Relaxed point defects in SiC (P63mc)

Each is one defect in a periodic cell, named by the atoms that it adds and removes. Nearby atoms may have rearranged, and its site needn't be the most stable one. Unless it was free, the lattice is the bulk crystal's, which may come from another functional.

As in place of one Si atom (AsC114Si113, charge +1), relaxed in r2SCAN:
228
Lattice="10.7747 7.9982 0 -1.5392 13.3303 0 3.0785 0 15.1058" pbc="T T T"
Si 1.544 2.668 0.001
Si 0.004 5.335 0
Si 3.08 5.333 -0.001
Si 6.157 5.329 0.001
Si 4.616 7.997 0
Si 7.697 7.989 0.026
Si 0.001 10.664 -0.002
Si 3.075 10.666 0.001
Si 6.149 10.669 0.026
Si 9.245 10.669 0.026
Si -1.535 13.329 0.001
Si 1.541 13.331 -0.001
Si 4.616 13.333 0.001
Si 7.697 13.334 0
Si 3.08 15.997 0
Si 6.158 15.997 -0.001
Si 7.698 18.659 0
C 0.004 1.777 0.63
C 1.541 4.444 0.629
C 4.619 4.444 0.629
C 0.001 7.11 0.629
C 3.079 7.11 0.629
C 6.156 7.108 0.631
C 9.239 7.108 0.63
C 1.54 9.776 0.63
C 4.616 9.775 0.631
C 7.697 9.776 0.62
C 0.001 12.442 0.629
C 3.08 12.442 0.629
C 6.157 12.444 0.631
C 9.237 12.445 0.63
C 1.541 15.108 0.629
C 4.619 15.108 0.63
C 7.698 15.108 0.629
C 6.159 17.774 0.629
C 9.237 17.774 0.629
Si 1.542 4.444 2.518
Si 4.62 4.444 2.518
Si 0.002 7.111 2.518
Si 3.079 7.11 2.518
Si 6.157 7.108 2.522
Si 9.239 7.108 2.522
Si 1.54 9.775 2.518
Si 4.616 9.776 2.522
Si 7.698 9.776 2.521
Si 10.78 9.776 2.521
Si 0.004 12.441 2.518
Si 3.08 12.443 2.518
Si 6.157 12.446 2.522
Si 9.238 12.445 2.522
Si 1.543 15.109 2.518
Si 4.62 15.11 2.518
Si 7.697 15.11 2.518
Si 6.159 17.774 2.518
Si 9.238 17.773 2.518
C 1.543 0.888 3.142
C 3.08 3.556 3.143
C 1.541 6.221 3.143
C 4.619 6.222 3.144
C 7.698 6.222 3.143
C 0.002 8.887 3.144
C 3.079 8.886 3.145
C 6.159 8.888 3.141
C 9.238 8.888 3.14
C 1.542 11.552 3.143
C 4.62 11.553 3.144
C 7.698 11.554 3.141
C 10.776 11.553 3.142
C 3.081 14.22 3.143
C 6.159 14.221 3.144
C 9.236 14.221 3.143
C 4.62 16.887 3.144
C 7.698 16.886 3.144
C 9.239 19.551 3.143
Si 1.544 0.89 5.03
Si 3.083 3.557 5.03
Si 1.543 6.222 5.031
Si 4.622 6.223 5.032
Si 7.701 6.221 5.031
Si 0.003 8.887 5.032
Si 3.081 8.888 5.033
Si 6.16 8.889 5.031
Si 9.239 8.888 5.029
Si 1.542 11.553 5.031
Si 4.619 11.556 5.032
Si 7.698 11.555 5.031
Si 10.778 11.554 5.03
Si 3.082 14.222 5.031
Si 6.159 14.222 5.033
Si 9.238 14.22 5.031
Si 4.622 16.888 5.032
Si 7.7 16.886 5.032
Si 9.24 19.551 5.031
C 1.543 2.668 5.654
C 4.622 2.669 5.656
C 3.083 5.334 5.656
C 6.162 5.335 5.656
C 1.543 7.998 5.657
C 4.622 8.001 5.656
C 7.7 8 5.653
C 10.778 7.999 5.653
C 0.004 10.664 5.656
C 3.081 10.665 5.657
C 6.159 10.667 5.655
C 9.238 10.666 5.653
C 1.543 13.332 5.655
C 4.62 13.333 5.656
C 7.699 13.331 5.655
C 10.778 13.331 5.654
C 6.161 15.999 5.656
C 9.239 15.997 5.656
C 7.701 18.664 5.655
Si 1.546 2.669 7.544
Si 4.623 2.668 7.548
Si 3.083 5.334 7.548
Si 6.161 5.333 7.548
Si 1.542 7.999 7.549
Si 4.62 7.999 7.548
Si 7.695 7.997 7.544
Si 10.778 7.995 7.543
Si 3.081 10.664 7.549
Si 6.157 10.666 7.547
Si 9.235 10.667 7.544
Si 1.546 13.329 7.545
Si 4.62 13.332 7.548
Si 7.697 13.332 7.547
Si 10.778 13.335 7.544
Si 6.16 15.997 7.549
Si 9.237 15.996 7.549
Si 7.699 18.661 7.547
Si 10.778 18.66 7.548
C 3.082 3.556 8.18
C 6.16 3.557 8.181
C 1.542 6.22 8.181
C 4.622 6.223 8.181
C 7.701 6.222 8.18
C 3.081 8.888 8.181
C 6.16 8.889 8.179
C 9.238 8.888 8.174
C 12.316 8.888 8.175
C 1.541 11.554 8.18
C 4.619 11.555 8.18
C 7.698 11.554 8.179
C 10.777 11.553 8.175
C 3.08 14.221 8.18
C 6.159 14.22 8.181
C 9.237 14.218 8.18
C 7.699 16.885 8.181
C 10.777 16.884 8.181
C 9.238 19.552 8.18
Si 9.213 8.873 10.048
Si 12.341 8.873 10.049
Si 10.776 11.581 10.049
Si 3.086 3.559 10.064
Si 6.16 3.555 10.067
Si 1.543 6.228 10.065
Si 4.62 6.222 10.066
Si 7.694 6.217 10.064
Si 3.08 8.887 10.066
Si 6.152 8.886 10.064
Si 1.546 11.549 10.065
Si 4.618 11.553 10.066
Si 7.692 11.556 10.063
Si 3.087 14.218 10.065
Si 6.158 14.22 10.066
Si 9.236 14.225 10.064
Si 7.698 16.884 10.067
Si 10.777 16.885 10.067
Si 9.238 19.545 10.064
C 10.776 9.776 10.649
C 3.081 1.779 10.694
C 4.621 4.445 10.696
C 7.699 4.444 10.696
C 3.081 7.11 10.696
C 6.159 7.11 10.695
C 9.237 7.109 10.694
C 1.54 9.775 10.696
C 4.618 9.777 10.696
C 7.696 9.776 10.693
C 3.08 12.443 10.695
C 6.157 12.442 10.696
C 9.235 12.442 10.693
C 12.316 12.443 10.693
C 4.62 15.109 10.696
C 7.697 15.107 10.696
C 10.776 15.107 10.695
C 9.237 17.772 10.696
C 10.776 20.439 10.693
Si 3.108 1.767 12.575
Si 4.621 4.445 12.582
Si 7.694 4.44 12.583
Si 3.08 7.113 12.583
Si 6.153 7.107 12.582
Si 9.213 7.089 12.575
Si 1.543 9.773 12.583
Si 4.614 9.774 12.583
Si 7.668 9.764 12.575
As 10.775 9.775 12.576
Si 3.085 12.438 12.582
Si 6.155 12.442 12.582
Si 9.231 12.471 12.575
Si 12.319 12.471 12.575
Si 4.623 15.106 12.583
Si 7.696 15.111 12.583
Si 10.776 15.113 12.582
Si 9.236 17.77 12.582
Si 10.8 20.421 12.575
C 4.621 2.668 13.211
C 3.081 5.333 13.211
C 6.158 5.332 13.21
C 9.236 5.328 13.211
C 4.618 7.998 13.21
C 7.697 7.997 13.209
C 10.776 7.961 13.22
C 3.078 10.664 13.21
C 6.154 10.665 13.211
C 9.204 10.682 13.22
C 12.346 10.682 13.22
C 1.541 13.33 13.209
C 4.618 13.33 13.21
C 7.694 13.33 13.211
C 10.775 13.331 13.209
C 6.157 15.995 13.211
C 9.236 15.995 13.21
C 12.315 15.996 13.21
C 10.775 18.66 13.21
Si 4.618 7.999 15.104
Si 12.315 15.997 15.104

As in place of one Si atom (AsC114Si113, atomic moments summing to 0.2 μB), relaxed in r2SCAN:
228
Lattice="10.7747 7.9982 0 -1.5392 13.3303 0 3.0785 0 15.1058" pbc="T T T"
Si 4.618 7.994 -0.001
Si 7.699 7.985 0.025
Si 6.15 10.666 0.025
Si 9.245 10.665 0.024
Si -1.535 13.325 -0.001
Si 7.698 13.329 -0.001
C 0.003 1.772 0.629
C 1.54 4.44 0.626
C 4.619 4.44 0.626
C 0.002 7.106 0.626
C 3.08 7.106 0.626
C 6.156 7.103 0.629
C 9.238 7.103 0.629
C 1.54 9.771 0.626
C 4.616 9.771 0.629
C 7.696 9.771 0.619
C 0.001 12.437 0.626
C 3.079 12.437 0.626
C 6.157 12.44 0.629
C 9.237 12.44 0.628
C 1.54 15.103 0.626
C 4.618 15.104 0.626
C 7.697 15.104 0.626
C 6.158 17.769 0.626
C 9.237 17.769 0.626
Si 1.539 4.439 2.515
Si 4.618 4.439 2.516
Si 0 7.105 2.515
Si 3.078 7.104 2.515
Si 6.155 7.103 2.52
Si 9.237 7.102 2.52
Si 1.539 9.77 2.516
Si 4.615 9.77 2.52
Si 7.695 9.77 2.521
Si 10.777 9.77 2.52
Si 0.002 12.435 2.515
Si 3.078 12.437 2.516
Si 6.156 12.44 2.52
Si 9.235 12.439 2.52
Si 1.54 15.103 2.515
Si 4.618 15.104 2.516
Si 7.696 15.104 2.515
Si 6.157 17.768 2.516
Si 9.236 17.767 2.516
C 1.54 0.882 3.141
C 3.078 3.55 3.14
C 1.539 6.215 3.141
C 4.617 6.215 3.142
C 7.696 6.215 3.141
C 0.001 8.881 3.142
C 3.078 8.881 3.143
C 6.157 8.882 3.141
C 9.235 8.882 3.14
C 1.54 11.547 3.141
C 4.617 11.548 3.142
C 7.695 11.548 3.14
C 10.774 11.548 3.141
C 3.079 14.214 3.141
C 6.157 14.215 3.142
C 9.235 14.215 3.142
C 4.618 16.88 3.141
C 7.696 16.88 3.141
C 9.237 19.545 3.142
Si 1.539 0.883 5.028
Si 3.078 3.55 5.027
Si 1.538 6.215 5.028
Si 4.617 6.215 5.029
Si 7.695 6.214 5.029
Si -0.001 8.88 5.029
Si 3.077 8.88 5.03
Si 6.155 8.882 5.029
Si 9.233 8.881 5.028
Si 1.538 11.546 5.028
Si 4.615 11.548 5.029
Si 7.693 11.547 5.029
Si 10.773 11.547 5.028
Si 3.077 14.214 5.028
Si 6.154 14.214 5.03
Si 9.233 14.213 5.029
Si 4.616 16.88 5.028
Si 7.695 16.879 5.029
Si 9.235 19.543 5.029
C 1.537 2.66 5.653
C 4.616 2.66 5.654
C 3.077 5.326 5.654
C 6.155 5.326 5.654
C 1.537 7.991 5.655
C 4.616 7.992 5.654
C 7.694 7.992 5.652
C 10.772 7.991 5.653
C -0.002 10.657 5.654
C 3.076 10.657 5.655
C 6.154 10.658 5.654
C 9.233 10.658 5.653
C 1.537 13.323 5.653
C 4.615 13.324 5.654
C 7.693 13.323 5.653
C 10.772 13.324 5.653
C 6.155 15.99 5.654
C 9.233 15.989 5.654
C 7.695 18.656 5.654
Si 1.543 2.662 7.543
Si 4.619 2.661 7.545
Si 3.081 5.328 7.546
Si 6.158 5.326 7.546
Si 1.54 7.993 7.547
Si 4.618 7.993 7.546
Si 7.693 7.99 7.543
Si 10.775 7.989 7.543
Si 3.079 10.658 7.547
Si 6.155 10.66 7.546
Si 9.233 10.661 7.543
Si 1.543 13.322 7.543
Si 4.618 13.325 7.546
Si 7.695 13.326 7.546
Si 10.775 13.33 7.543
Si 6.157 15.991 7.547
Si 9.235 15.991 7.547
Si 7.696 18.655 7.546
Si 10.776 18.655 7.546
C 6.158 3.55 8.178
C 3.079 3.55 8.178
C 1.541 6.215 8.178
C 4.62 6.216 8.178
C 7.698 6.216 8.178
C 3.08 8.882 8.178
C 6.158 8.883 8.177
C 9.236 8.882 8.173
C 12.315 8.882 8.174
C 1.54 11.548 8.178
C 4.618 11.549 8.179
C 7.697 11.548 8.178
C 10.776 11.549 8.173
C 3.079 14.215 8.178
C 6.157 14.214 8.178
C 9.236 14.214 8.178
C 7.697 16.88 8.178
C 10.776 16.879 8.179
C 9.237 19.546 8.178
Si 9.215 8.868 10.048
Si 12.341 8.869 10.048
Si 10.778 11.577 10.048
Si 3.086 3.553 10.062
Si 6.161 3.551 10.064
Si 1.544 6.223 10.063
Si 4.621 6.217 10.064
Si 7.695 6.213 10.062
Si 3.082 8.883 10.064
Si 6.154 8.881 10.062
Si 1.548 11.545 10.063
Si 4.621 11.549 10.064
Si 7.695 11.552 10.062
Si 3.087 14.213 10.062
Si 6.16 14.216 10.064
Si 9.237 14.221 10.062
Si 7.699 16.88 10.064
Si 10.778 16.881 10.064
Si 9.239 19.542 10.062
C 10.778 9.772 10.646
C 3.083 1.774 10.691
C 4.622 4.44 10.693
C 7.7 4.44 10.692
C 3.083 7.106 10.692
C 6.161 7.106 10.692
C 9.24 7.105 10.691
C 1.543 9.771 10.692
C 4.621 9.772 10.692
C 7.699 9.772 10.691
C 3.083 12.438 10.692
C 6.16 12.439 10.692
C 9.238 12.439 10.691
C 12.318 12.438 10.691
C 4.621 15.105 10.693
C 7.699 15.104 10.693
C 10.779 15.104 10.692
C 9.239 17.769 10.692
C 10.779 20.435 10.691
Si 3.11 1.764 12.572
Si 4.624 4.442 12.578
Si 7.697 4.438 12.579
Si 3.084 7.111 12.579
Si 6.157 7.104 12.579
Si 9.218 7.088 12.572
Si 1.547 9.77 12.579
Si 4.618 9.772 12.579
Si 7.673 9.763 12.572
As 10.778 9.774 12.574
Si 3.088 12.436 12.579
Si 6.159 12.44 12.578
Si 9.235 12.469 12.572
Si 12.323 12.469 12.573
Si 4.626 15.103 12.579
Si 7.699 15.11 12.579
Si 10.779 15.112 12.579
Si 9.24 17.769 12.578
Si 10.803 20.419 12.572
C 4.624 2.665 13.208
C 3.085 5.331 13.207
C 6.161 5.33 13.206
C 9.24 5.327 13.207
C 4.623 7.996 13.206
C 7.701 7.996 13.207
C 10.781 7.959 13.219
C 3.083 10.662 13.206
C 6.16 10.663 13.207
C 9.207 10.683 13.219
C 12.351 10.681 13.219
C 1.545 13.328 13.207
C 4.623 13.328 13.207
C 7.698 13.33 13.207
C 10.779 13.33 13.207
C 6.161 15.994 13.208
C 9.24 15.995 13.206
C 12.319 15.994 13.207
C 10.78 18.658 13.207
Si 4.622 2.664 15.104
Si 3.083 5.331 15.104
Si 6.159 5.329 15.102
Si 9.237 5.326 15.104
Si 4.62 7.995 15.101
Si 3.08 10.66 15.101
Si 6.156 10.662 15.104
Si 4.62 13.327 15.102
Si 7.695 13.329 15.104
Si 6.159 15.993 15.103
Si 9.237 15.993 15.102
Si 12.316 15.993 15.102
Si 10.777 18.656 15.103
